Relaxed structures from a DFT study of these cases:
- N in place of one Mo atom 1.2 Å below the Si-terminated hexagonal MoSi2(10-11) surface
- N in place of one Mo atom 1.7 Å below the Si-terminated hexagonal MoSi2(10-11) surface
- N in place of one Mo atom 2.4 Å below the Si-terminated hexagonal MoSi2(10-11) surface
- N in place of one Mo atom 4.6 Å below the Si-terminated hexagonal MoSi2(10-11) surface

They can include metastable forms, forms that only their symmetry keeps from distorting, and reference structures, such as a clean host or a free molecule. Many lattices were held, and may come from another functional. Learned potentials proposed many of the starting structures, and made any amorphous part.

A slab (17 Mo, 1 N and 40 Si atoms), relaxed in rev-vdW-DF2 with the first 18 atoms held:
58
Lattice="8.0505 0 0 -2.6412 8.8361 0 0 0 23.8" pbc="T T F"
Si 4.406 2.539 5.5
Si 6.859 3.272 5.518
Si 3.085 6.957 5.5
Si 5.538 7.69 5.518
Si 1.932 0.578 6.096
Si 0.611 4.996 6.096
Mo 4.406 0.114 6.648
Si 6.879 0.835 6.639
Mo 3.085 4.532 6.648
Si 5.559 5.253 6.639
Mo 0.622 2.592 7.217
Mo -0.699 7.01 7.217
Si 3.085 2.107 7.795
Mo 5.548 2.862 7.786
Si 1.764 6.525 7.795
Mo 4.228 7.28 7.786
Si 0.632 0.189 8.338
Si -0.689 4.607 8.338
Si 5.502 0.465 8.896
Si 1.75 4.175 8.86
Si 4.19 4.9 8.882
Si 0.427 8.589 8.867
Si 7.308 2.168 9.493
Si 5.993 6.61 9.508
Si 4.213 2.438 10.044
Si 2.895 6.858 10.035
Mo 1.728 1.714 10.09
Mo 0.406 6.131 10.071
Mo 5.978 4.216 10.613
Mo 4.68 8.628 10.632
Mo 4.19 0.042 11.156
Si 0.37 3.697 11.163
Mo 2.867 4.449 11.156
Si -0.904 8.125 11.239
Si 5.995 1.775 11.73
Si 4.664 6.211 11.772
Si -0.966 5.764 12.346
Si 0.387 1.317 12.442
Si 2.877 2.106 12.388
Si 1.486 6.526 12.362
Si 4.666 3.84 12.948
Si 3.277 8.184 12.929
Si 1.515 4.065 13.333
Mo -0.985 3.295 13.43
Mo -2.263 7.8 13.443
Si 0.129 8.507 13.599
Mo 4.65 1.347 14.009
Mo 3.351 5.768 13.996
Mo 0.176 5.988 14.539
Si 7.116 0.901 14.639
Si 5.776 5.264 14.926
Si 3.041 3.222 15.018
Si 1.983 7.769 15.124
N -0.521 2.43 15.547
Si 0.753 3.689 15.629
Si 5.749 2.941 15.679
Si 4.444 7.369 15.737
Si -1.263 7.421 15.974

A slab (17 Mo, 1 N and 40 Si atoms), relaxed in rev-vdW-DF2 with the first 18 atoms held:
58
Lattice="8.0505 0 0 -2.6412 8.8361 0 0 0 23.8" pbc="T T F"
Si 4.406 2.539 5.5
Si 6.859 3.272 5.518
Si 3.085 6.957 5.5
Si 5.538 7.69 5.518
Si 1.932 0.578 6.096
Si 0.611 4.996 6.096
Mo 4.406 0.114 6.648
Si 6.879 0.835 6.639
Mo 3.085 4.532 6.648
Si 5.559 5.253 6.639
Mo 0.622 2.592 7.217
Mo -0.699 7.01 7.217
Si 3.085 2.107 7.795
Mo 5.548 2.862 7.786
Si 1.764 6.525 7.795
Mo 4.228 7.28 7.786
Si 0.632 0.189 8.338
Si -0.689 4.607 8.338
Si 5.511 0.468 8.887
Si 1.75 4.17 8.876
Si 4.181 4.902 8.89
Si 0.427 8.59 8.871
Si 7.324 2.183 9.49
Si 5.988 6.597 9.491
Si 4.225 2.418 10.033
Si 2.885 6.874 10.046
Mo 1.747 1.732 10.084
Mo 0.417 6.143 10.076
Mo 5.989 4.196 10.594
Mo 4.68 8.635 10.636
Mo 4.185 0.036 11.201
Si 0.412 3.714 11.223
Mo 2.871 4.508 11.234
Si -0.925 8.122 11.199
Si 6.001 1.766 11.737
Si 4.683 6.206 11.732
Si 0.378 1.371 12.345
Si -0.93 5.781 12.294
Si 2.799 2.121 12.386
Si 1.56 6.441 12.434
Si 4.66 3.738 12.815
Si 3.24 8.207 13.017
Mo -0.977 3.339 13.402
Mo 5.704 7.715 13.47
Si 0.182 8.502 13.452
Si 1.484 4.199 13.552
Mo 4.631 1.401 14.057
Si 7.184 0.86 14.642
Mo 1.493 1.806 14.589
Si 5.8 5.301 14.577
Mo 0.052 6.122 14.557
Si 3.835 6.764 15.065
Si 3.477 3.337 15.219
N 4.152 5.026 15.346
Si 1.8 7.882 15.302
Si 0.197 3.836 15.741
Si -0.922 8.287 15.666
Si 6.191 2.54 15.9

A slab (17 Mo, 1 N and 40 Si atoms), relaxed in rev-vdW-DF2 with the first 18 atoms held:
58
Lattice="8.0505 0 0 -2.6412 8.8361 0 0 0 23.8" pbc="T T F"
Si 4.406 2.539 5.5
Si 6.859 3.272 5.518
Si 3.085 6.957 5.5
Si 5.538 7.69 5.518
Si 1.932 0.578 6.096
Si 0.611 4.996 6.096
Mo 4.406 0.114 6.648
Si 6.879 0.835 6.639
Mo 3.085 4.532 6.648
Si 5.559 5.253 6.639
Mo 0.622 2.592 7.217
Mo -0.699 7.01 7.217
Si 3.085 2.107 7.795
Mo 5.548 2.862 7.786
Si 1.764 6.525 7.795
Mo 4.228 7.28 7.786
Si 0.632 0.189 8.338
Si -0.689 4.607 8.338
Si 5.506 0.477 8.881
Si 1.754 4.168 8.872
Si 4.182 4.901 8.887
Si 0.427 8.591 8.875
Si 7.314 2.184 9.489
Si 5.987 6.592 9.499
Si 4.212 2.434 10.047
Si 2.892 6.851 10.044
Mo 1.735 1.717 10.076
Mo 0.427 6.144 10.088
Mo 5.975 4.209 10.598
Mo 4.647 8.632 10.63
Mo 4.19 0.052 11.21
Si 0.394 3.716 11.196
Mo 2.865 4.476 11.201
Si -0.931 8.114 11.199
Si 5.96 1.782 11.736
Si 4.667 6.199 11.762
Si 0.345 1.377 12.285
Si -0.947 5.763 12.311
Si 2.808 2.106 12.386
Si 1.593 6.411 12.42
Si 4.552 3.869 13.03
Si 3.338 8.187 12.971
Mo 7.03 3.339 13.355
Mo -2.229 7.732 13.396
Si 0.204 8.484 13.433
Si 1.502 4.08 13.528
Mo 4.642 1.399 14.116
Mo 1.372 1.658 14.541
Si 7.064 0.934 14.616
Mo 0.113 6.033 14.575
Si 5.673 5.528 14.752
Si 3.314 5.36 15.245
Si 3.137 3.06 15.534
Si 1.58 8.158 15.503
N 2.106 6.529 15.555
Si 5.806 3.154 15.714
Si 0.099 3.607 15.7
Si -0.926 8.195 15.683

A slab (17 Mo, 1 N and 40 Si atoms), relaxed in rev-vdW-DF2 with the first 18 atoms held:
58
Lattice="8.0505 0 0 -2.6412 8.8361 0 0 0 23.8" pbc="T T F"
Si 4.406 2.539 5.5
Si 6.859 3.272 5.518
Si 3.085 6.957 5.5
Si 5.538 7.69 5.518
Si 1.932 0.578 6.096
Si 0.611 4.996 6.096
Mo 4.406 0.114 6.648
Si 6.879 0.835 6.639
Mo 3.085 4.532 6.648
Si 5.559 5.253 6.639
Mo 0.622 2.592 7.217
Mo -0.699 7.01 7.217
Si 3.085 2.107 7.795
Mo 5.548 2.862 7.786
Si 1.764 6.525 7.795
Mo 4.228 7.28 7.786
Si 0.632 0.189 8.338
Si -0.689 4.607 8.338
Si 5.501 0.474 8.899
Si 1.74 4.174 8.87
Si 4.18 4.892 8.89
Si 0.427 8.591 8.876
Si 7.302 2.173 9.493
Si 5.984 6.615 9.517
Si 4.221 2.422 10.049
Mo 1.727 1.712 10.073
Mo 0.404 6.139 10.058
Si 2.893 6.866 10.05
Mo 5.963 4.209 10.645
Mo 4.666 8.628 10.646
Mo 4.213 0.038 11.181
Si 0.36 3.687 11.19
Mo 2.831 4.467 11.17
Si -0.903 8.113 11.222
Si 4.651 6.163 11.763
Si 5.965 1.857 11.867
Si 0.337 1.37 12.356
Si 2.82 2.078 12.36
Si -0.973 5.728 12.363
Si 1.511 6.515 12.38
Si 4.636 3.791 12.908
Si 3.318 8.278 13.026
Mo -2.279 7.701 13.372
Si 1.48 4.061 13.462
Si 0.198 8.466 13.491
Mo 4.628 1.415 14.009
Mo 3.363 5.781 14.021
Mo 1.467 1.613 14.495
Mo 0.152 6.014 14.53
Si 7.125 1.019 14.874
Si 5.788 5.699 15.097
Si 3.125 3.345 15.16
Si 1.906 7.753 15.172
Si -0.043 3.478 15.299
N 6.328 2.572 15.429
Si 4.434 7.627 15.762
Si -1.12 8.015 15.756
Si 5.205 3.605 16.343

A slab (17 Mo, 1 N and 40 Si atoms), relaxed in rev-vdW-DF2 with the first 18 atoms held:
58
Lattice="8.0505 0 0 -2.6412 8.8361 0 0 0 23.8" pbc="T T F"
Si 4.406 2.539 5.5
Si 6.859 3.272 5.518
Si 3.085 6.957 5.5
Si 5.538 7.69 5.518
Si 1.932 0.578 6.096
Si 0.611 4.996 6.096
Mo 4.406 0.114 6.648
Si 6.879 0.835 6.639
Mo 3.085 4.532 6.648
Si 5.559 5.253 6.639
Mo 0.622 2.592 7.217
Mo -0.699 7.01 7.217
Si 3.085 2.107 7.795
Mo 5.548 2.862 7.786
Si 1.764 6.525 7.795
Mo 4.228 7.28 7.786
Si 0.632 0.189 8.338
Si -0.689 4.607 8.338
Si 5.495 0.48 8.897
Si 1.741 4.177 8.874
Si 4.182 4.884 8.899
Si 0.427 8.592 8.868
Si 7.303 2.174 9.488
Si 5.977 6.61 9.52
Si 2.891 6.859 10.044
Mo 1.726 1.711 10.071
Si 4.206 2.438 10.06
Mo 0.396 6.14 10.053
Mo 4.652 8.627 10.628
Mo 5.97 4.195 10.699
Mo 4.195 0.031 11.176
Si 0.373 3.684 11.188
Mo 2.815 4.468 11.175
Si -0.915 8.126 11.209
Si 5.953 1.818 11.809
Si 4.644 6.159 11.773
Si 0.373 1.367 12.332
Si -0.947 5.767 12.339
Si 2.857 2.13 12.384
Si 1.519 6.508 12.372
Si 3.32 8.234 12.969
Si 4.88 3.849 13.108
Mo -2.272 7.743 13.376
Si 1.548 4.08 13.503
Si 0.176 8.492 13.489
Mo 4.721 1.412 14.007
Mo 3.382 5.767 14.049
N 6.018 3.232 14.446
Mo 1.411 1.639 14.518
Mo 0.153 6.051 14.516
Si 7.107 0.76 14.78
Si -0.291 3.52 14.999
Si 5.79 5.736 15
Si 1.92 7.747 15.147
Si 3.169 3.308 15.23
Si -1.13 8.053 15.763
Si 4.466 7.502 15.879
Si 5.391 2.797 16.146

A slab (17 Mo, 1 N and 40 Si atoms), relaxed in rev-vdW-DF2 with the first 18 atoms held:
58
Lattice="8.0505 0 0 -2.6412 8.8361 0 0 0 23.8" pbc="T T F"
Si 4.406 2.539 5.5
Si 6.859 3.272 5.518
Si 3.085 6.957 5.5
Si 5.538 7.69 5.518
Si 1.932 0.578 6.096
Si 0.611 4.996 6.096
Mo 4.406 0.114 6.648
Si 6.879 0.835 6.639
Mo 3.085 4.532 6.648
Si 5.559 5.253 6.639
Mo 0.622 2.592 7.217
Mo -0.699 7.01 7.217
Si 3.085 2.107 7.795
Mo 5.548 2.862 7.786
Si 1.764 6.525 7.795
Mo 4.228 7.28 7.786
Si 0.632 0.189 8.338
Si -0.689 4.607 8.338
Si 5.498 0.473 8.894
Si 1.744 4.174 8.875
Si 4.186 4.889 8.889
Si 0.426 8.592 8.869
Si 7.301 2.172 9.481
Si 5.991 6.616 9.515
Si 4.218 2.422 10.046
Si 2.896 6.86 10.038
Mo 1.718 1.714 10.078
Mo 0.409 6.134 10.071
Mo 4.66 8.629 10.632
Mo 5.97 4.209 10.665
Mo 4.2 0.034 11.169
Si 0.366 3.678 11.183
Mo 2.85 4.462 11.184
Si -0.911 8.123 11.232
Si 5.979 1.832 11.834
Si 4.67 6.186 11.757
Si 0.367 1.379 12.347
Si 2.831 2.095 12.358
Si -0.943 5.735 12.381
Si 1.519 6.501 12.378
Si 4.734 3.792 12.921
Si 3.312 8.227 12.92
Si 1.481 4.081 13.444
Mo -2.279 7.757 13.405
Si 0.168 8.463 13.516
Mo 4.629 1.349 13.979
Mo 3.417 5.768 14.032
Mo 1.497 1.652 14.522
Mo 0.22 6.052 14.57
Si 6.991 0.745 14.853
Si 5.857 5.399 14.859
Si 3.262 3.367 15.113
Si 2.034 7.751 15.113
Si 5.924 3.018 15.229
N -0.488 2.352 15.615
Si 0.684 3.734 15.731
Si 4.572 7.412 15.844
Si -1.092 8.01 15.757

A slab (17 Mo, 1 N and 40 Si atoms), relaxed in rev-vdW-DF2 with the first 18 atoms held:
58
Lattice="8.0505 0 0 -2.6412 8.8361 0 0 0 23.8" pbc="T T F"
Si 4.406 2.539 5.5
Si 6.859 3.272 5.518
Si 3.085 6.957 5.5
Si 5.538 7.69 5.518
Si 1.932 0.578 6.096
Si 0.611 4.996 6.096
Mo 4.406 0.114 6.648
Si 6.879 0.835 6.639
Mo 3.085 4.532 6.648
Si 5.559 5.253 6.639
Mo 0.622 2.592 7.217
Mo -0.699 7.01 7.217
Si 3.085 2.107 7.795
Mo 5.548 2.862 7.786
Si 1.764 6.525 7.795
Mo 4.228 7.28 7.786
Si 0.632 0.189 8.338
Si -0.689 4.607 8.338
Si 5.485 0.485 8.907
Si 4.161 4.921 8.929
Si 0.431 8.607 8.856
Si 1.762 4.134 8.99
Si 7.298 2.19 9.52
Si 5.995 6.601 9.489
Si 4.167 2.463 10.047
Si 2.857 6.813 10.043
Mo 1.719 1.728 10.05
Mo 0.386 6.13 10.081
Mo 5.944 4.19 10.614
Mo 4.644 8.619 10.607
Mo 4.158 0.05 11.166
Si 0.5 3.808 11.182
Si -0.939 8.114 11.226
Si 5.95 1.789 11.723
Si 4.572 6.145 11.73
Si 0.333 1.357 12.326
Si -0.995 5.754 12.316
Si 2.72 2.089 12.428
N 2.62 3.982 12.396
Si 1.44 6.559 12.362
Si 4.539 3.859 12.78
Si 3.266 8.224 12.972
Mo -0.973 3.317 13.36
Mo 5.701 7.729 13.363
Si 0.134 8.451 13.543
Si 1.407 3.983 13.775
Mo 3.294 5.755 13.931
Mo 4.603 1.373 14.008
Mo 0.125 6.049 14.53
Mo 1.389 1.583 14.608
Si 7.047 0.9 14.75
Si 5.756 5.305 14.685
Si 1.944 7.743 15.134
Si 3.292 3.228 15.196
Si 5.78 3.062 15.669
Si 4.458 7.393 15.718
Si -1.228 7.961 15.76
Si 0.048 3.534 15.861

A slab (17 Mo, 1 N and 40 Si atoms), relaxed in rev-vdW-DF2 with the first 18 atoms held:
58
Lattice="8.0505 0 0 -2.6412 8.8361 0 0 0 23.8" pbc="T T F"
Si 4.406 2.539 5.5
Si 6.859 3.272 5.518
Si 3.085 6.957 5.5
Si 5.538 7.69 5.518
Si 1.932 0.578 6.096
Si 0.611 4.996 6.096
Mo 4.406 0.114 6.648
Si 6.879 0.835 6.639
Mo 3.085 4.532 6.648
Si 5.559 5.253 6.639
Mo 0.622 2.592 7.217
Mo -0.699 7.01 7.217
Si 3.085 2.107 7.795
Mo 5.548 2.862 7.786
Si 1.764 6.525 7.795
Mo 4.228 7.28 7.786
Si 0.632 0.189 8.338
Si -0.689 4.607 8.338
Si 5.494 0.495 8.907
Si 4.166 4.918 8.93
Si 0.437 8.607 8.853
Si 1.741 4.132 8.97
Si 7.312 2.213 9.537
Si 5.998 6.598 9.489
Mo 1.721 1.722 10.045
Si 2.855 6.83 10.037
Si 4.167 2.464 10.052
Mo 0.392 6.132 10.077
Mo 5.942 4.189 10.599
Mo 4.646 8.621 10.605
Mo 4.159 0.051 11.161
Si -0.944 8.111 11.225
Si 0.748 3.884 11.281
Si 5.965 1.797 11.706
Si 4.552 6.114 11.711
Si 0.338 1.376 12.317
Si -1 5.729 12.311
Si 2.72 2.159 12.41
N 2.355 4.003 12.35
Si 1.411 6.591 12.37
Si 4.652 3.856 12.856
Si 3.262 8.224 12.959
Mo -0.984 3.311 13.373
Mo 5.685 7.721 13.354
Si 0.108 8.465 13.541
Si 1.362 3.989 13.885
Mo 3.262 5.728 13.881
Mo 4.583 1.382 13.973
Mo 0.097 6.064 14.539
Mo 1.376 1.577 14.615
Si 7.033 0.885 14.732
Si 5.742 5.323 14.719
Si 1.934 7.745 15.123
Si 3.284 3.231 15.186
Si 5.742 3.05 15.661
Si 4.418 7.363 15.701
Si -1.273 7.968 15.758
Si -0.003 3.498 15.911
